Relaxed surfaces of Cu3Te2 (P21/m)

Miller indices refer to the conventional cell with roughly a = 8.0 Å, b = 4.0 Å, c = 6.1 Å, beta = 90.5°. A slab's termination, or an adsorbate's site, needn't be the most stable one. Unless it was free, the lattice is the bulk crystal's, which may come from another functional.

A (001) slab (12 Cu and 8 Te atoms), relaxed in r2SCAN:
20
Lattice="3.9993 0 0 0 7.8961 0 0 0 24.1598" pbc="T T F"
Te 1 7.035 7.03
Te 1 2.934 7.166
Cu 3 1.024 7.384
Cu 1 5.038 8.774
Cu 3 6.924 8.903
Cu 1 0.947 9.039
Cu 3 2.965 8.95
Te 3 4.926 10.587
Cu 1 6.814 10.635
Te 3 1.03 10.738
Te 1 6.93 13.422
Cu 3 1.146 13.525
Te 1 3.034 13.573
Cu 3 7.013 15.121
Cu 1 4.995 15.209
Cu 1 1.036 15.257
Cu 3 2.921 15.385
Cu 1 6.936 16.776
Te 3 5.026 16.993
Te 3 0.925 17.129

A (001) slab with H added as an adsorbate (24 Cu, 1 H and 16 Te atoms), relaxed in r2SCAN with the first 26 atoms held:
41
Lattice="-7.9987 0 0 -3.9993 -7.8961 0 0 0 24.1598" pbc="T T F"
Te -6.999 -0.861 5.78
Te -3 -0.861 5.78
Te -6.999 -4.962 5.916
Te -3 -4.962 5.916
Cu -8.999 -6.872 6.134
Cu -4.999 -6.872 6.134
Cu -6.999 -2.858 7.524
Cu -3 -2.858 7.524
Cu -8.999 -4.931 7.7
Cu -4.999 -4.931 7.7
Cu -4.999 -0.972 7.653
Cu -1 -0.972 7.653
Cu -10.998 -6.949 7.789
Cu -6.999 -6.949 7.789
Te -8.999 -2.97 9.337
Te -4.999 -2.97 9.337
Cu -6.999 -1.082 9.385
Cu -3 -1.082 9.385
Te -8.999 -6.866 9.488
Te -4.999 -6.866 9.488
Te -6.999 -0.967 12.172
Te -3 -0.967 12.172
Cu -8.999 -6.75 12.275
Cu -4.999 -6.75 12.275
Te -6.999 -4.862 12.323
Te -3 -4.862 12.323
Cu -4.988 -0.967 13.815
Cu -7.014 -6.889 13.916
Cu -2.856 -2.971 13.928
Cu -0.92 -0.846 13.889
Cu -11.046 -6.845 14.017
Cu -6.91 -2.887 13.969
Cu -5.013 -4.915 14.135
Cu -8.992 -5.032 14.171
Cu -2.93 -1.06 15.404
Cu -6.916 -0.918 15.527
Te -8.907 -2.862 15.726
Te -4.911 -2.765 15.774
Te -5.339 -6.943 15.868
Te -9.479 -6.657 16.209
H -10.674 -5.667 16.866

A (001) slab with H added as an adsorbate (24 Cu, 1 H and 16 Te atoms), relaxed in r2SCAN with the first 26 atoms held:
41
Lattice="-7.9987 0 0 -3.9993 -7.8961 0 0 0 24.1598" pbc="T T F"
Te -6.999 -0.861 5.78
Te -3 -0.861 5.78
Te -6.999 -4.962 5.916
Te -3 -4.962 5.916
Cu -8.999 -6.872 6.134
Cu -4.999 -6.872 6.134
Cu -6.999 -2.858 7.524
Cu -3 -2.858 7.524
Cu -8.999 -4.931 7.7
Cu -4.999 -4.931 7.7
Cu -4.999 -0.972 7.653
Cu -1 -0.972 7.653
Cu -10.998 -6.949 7.789
Cu -6.999 -6.949 7.789
Te -8.999 -2.97 9.337
Te -4.999 -2.97 9.337
Cu -6.999 -1.082 9.385
Cu -3 -1.082 9.385
Te -8.999 -6.866 9.488
Te -4.999 -6.866 9.488
Te -6.999 -0.967 12.172
Te -3 -0.967 12.172
Cu -8.999 -6.75 12.275
Cu -4.999 -6.75 12.275
Te -6.999 -4.862 12.323
Te -3 -4.862 12.323
Cu -4.999 -0.927 13.836
Cu -1 -0.853 13.849
Cu -11.004 -6.863 14.001
Cu -6.993 -6.863 14.001
Cu -6.982 -2.906 13.956
Cu -3.016 -2.906 13.956
Cu -4.999 -4.96 14.137
Cu -8.999 -4.936 14.114
Cu -7.014 -0.97 15.5
Cu -2.985 -0.97 15.5
H -8.999 -5.078 15.75
Te -8.999 -2.826 15.763
Te -4.999 -2.841 15.777
Te -8.999 -7.069 15.933
Te -4.999 -6.974 15.885

A (001) slab with H added as an adsorbate (24 Cu, 1 H and 16 Te atoms), relaxed in r2SCAN with the first 26 atoms held:
41
Lattice="-7.9987 0 0 -3.9993 -7.8961 0 0 0 24.1598" pbc="T T F"
Te -6.999 -0.861 5.78
Te -3 -0.861 5.78
Te -6.999 -4.962 5.916
Te -3 -4.962 5.916
Cu -8.999 -6.872 6.134
Cu -4.999 -6.872 6.134
Cu -6.999 -2.858 7.524
Cu -3 -2.858 7.524
Cu -8.999 -4.931 7.7
Cu -4.999 -4.931 7.7
Cu -4.999 -0.972 7.653
Cu -1 -0.972 7.653
Cu -10.998 -6.949 7.789
Cu -6.999 -6.949 7.789
Te -8.999 -2.97 9.337
Te -4.999 -2.97 9.337
Cu -6.999 -1.082 9.385
Cu -3 -1.082 9.385
Te -8.999 -6.866 9.488
Te -4.999 -6.866 9.488
Te -6.999 -0.967 12.172
Te -3 -0.967 12.172
Cu -8.999 -6.75 12.275
Cu -4.999 -6.75 12.275
Te -6.999 -4.862 12.323
Te -3 -4.862 12.323
Cu -3 -2.895 13.941
Cu -5.034 -0.892 13.894
Cu -0.965 -0.892 13.894
Cu -10.998 -6.904 14.024
Cu -6.999 -6.866 13.99
Cu -6.999 -2.87 13.962
Cu -9.003 -4.974 14.104
Cu -4.995 -4.974 14.104
Cu -3 -0.97 15.505
Te -9.011 -2.914 15.719
Te -4.987 -2.914 15.719
Cu -6.999 -0.994 15.73
Te -8.967 -6.943 15.845
Te -5.031 -6.943 15.845
H -6.999 -0.947 17.232

A (001) slab (24 Cu and 16 Te atoms), relaxed in r2SCAN with the first 26 atoms held:
40
Lattice="-7.9987 0 0 -3.9993 -7.8961 0 0 0 24.1598" pbc="T T F"
Te -6.999 -0.861 5.78
Te -3 -0.861 5.78
Te -6.999 -4.962 5.916
Te -3 -4.962 5.916
Cu -8.999 -6.872 6.134
Cu -4.999 -6.872 6.134
Cu -6.999 -2.858 7.524
Cu -3 -2.858 7.524
Cu -8.999 -4.931 7.7
Cu -4.999 -4.931 7.7
Cu -4.999 -0.972 7.653
Cu -1 -0.972 7.653
Cu -10.998 -6.949 7.789
Cu -6.999 -6.949 7.789
Te -8.999 -2.97 9.337
Te -4.999 -2.97 9.337
Cu -6.999 -1.082 9.385
Cu -3 -1.082 9.385
Te -8.999 -6.866 9.488
Te -4.999 -6.866 9.488
Te -6.999 -0.967 12.172
Te -3 -0.967 12.172
Cu -8.999 -6.75 12.275
Cu -4.999 -6.75 12.275
Te -6.999 -4.862 12.323
Te -3 -4.862 12.323
Cu -5 -0.89 13.87
Cu -0.999 -0.888 13.867
Cu -10.998 -6.86 14.006
Cu -6.999 -6.859 14.006
Cu -6.999 -2.902 13.958
Cu -3.002 -2.903 13.959
Cu -8.998 -4.979 14.136
Cu -4.997 -4.978 14.136
Cu -7.002 -0.962 15.519
Cu -2.998 -0.961 15.516
Te -9.001 -2.877 15.736
Te -5.001 -2.877 15.739
Te -8.995 -6.974 15.872
Te -4.999 -6.975 15.876

A (001) slab with CO added as an adsorbate (1 C, 24 Cu, 1 O and 16 Te atoms), relaxed in r2SCAN with the first 26 atoms held:
42
Lattice="-7.9987 0 0 -3.9993 -7.8961 0 0 0 24.1598" pbc="T T F"
Te -6.999 -0.861 5.78
Te -3 -0.861 5.78
Te -6.999 -4.962 5.916
Te -3 -4.962 5.916
Cu -8.999 -6.872 6.134
Cu -4.999 -6.872 6.134
Cu -6.999 -2.858 7.524
Cu -3 -2.858 7.524
Cu -8.999 -4.931 7.7
Cu -4.999 -4.931 7.7
Cu -4.999 -0.972 7.653
Cu -1 -0.972 7.653
Cu -10.998 -6.949 7.789
Cu -6.999 -6.949 7.789
Te -8.999 -2.97 9.337
Te -4.999 -2.97 9.337
Cu -6.999 -1.082 9.385
Cu -3 -1.082 9.385
Te -8.999 -6.866 9.488
Te -4.999 -6.866 9.488
Te -6.999 -0.967 12.172
Te -3 -0.967 12.172
Cu -8.999 -6.75 12.275
Cu -4.999 -6.75 12.275
Te -6.999 -4.862 12.323
Te -3 -4.862 12.323
Cu -6.999 -2.888 13.919
Cu -4.935 -0.881 13.948
Cu -1.064 -0.881 13.948
Cu -10.998 -6.872 13.972
Cu -3 -2.827 14.036
Cu -6.999 -6.918 14.083
Cu -8.994 -4.97 14.08
Cu -5.003 -4.97 14.08
Cu -6.999 -0.961 15.497
Te -8.941 -2.934 15.706
Te -5.057 -2.934 15.706
Te -9.066 -6.891 15.85
Te -4.932 -6.891 15.85
Cu -3 -0.926 15.867
C -3 -1.049 17.737
O -3 -1.104 18.869

A (001) slab with CO added as an adsorbate (1 C, 24 Cu, 1 O and 16 Te atoms), relaxed in r2SCAN with the first 26 atoms held:
42
Lattice="-7.9987 0 0 -3.9993 -7.8961 0 0 0 24.1598" pbc="T T F"
Te -6.999 -0.861 5.78
Te -3 -0.861 5.78
Te -6.999 -4.962 5.916
Te -3 -4.962 5.916
Cu -8.999 -6.872 6.134
Cu -4.999 -6.872 6.134
Cu -6.999 -2.858 7.524
Cu -3 -2.858 7.524
Cu -8.999 -4.931 7.7
Cu -4.999 -4.931 7.7
Cu -4.999 -0.972 7.653
Cu -1 -0.972 7.653
Cu -10.998 -6.949 7.789
Cu -6.999 -6.949 7.789
Te -8.999 -2.97 9.337
Te -4.999 -2.97 9.337
Cu -6.999 -1.082 9.385
Cu -3 -1.082 9.385
Te -8.999 -6.866 9.488
Te -4.999 -6.866 9.488
Te -6.999 -0.967 12.172
Te -3 -0.967 12.172
Cu -8.999 -6.75 12.275
Cu -4.999 -6.75 12.275
Te -6.999 -4.862 12.323
Te -3 -4.862 12.323
Cu -4.999 -0.885 13.87
Cu -1 -0.887 13.869
Cu -10.998 -6.861 14.007
Cu -6.999 -6.861 14.007
Cu -6.998 -2.902 13.958
Cu -3 -2.902 13.958
Cu -8.999 -4.979 14.135
Cu -4.999 -4.979 14.136
Cu -6.999 -0.96 15.518
Cu -3 -0.96 15.518
Te -8.999 -2.877 15.734
Te -4.999 -2.877 15.737
Te -8.999 -6.972 15.875
Te -4.999 -6.973 15.875
C -8.999 -3.389 19.739
O -8.999 -2.295 20.008
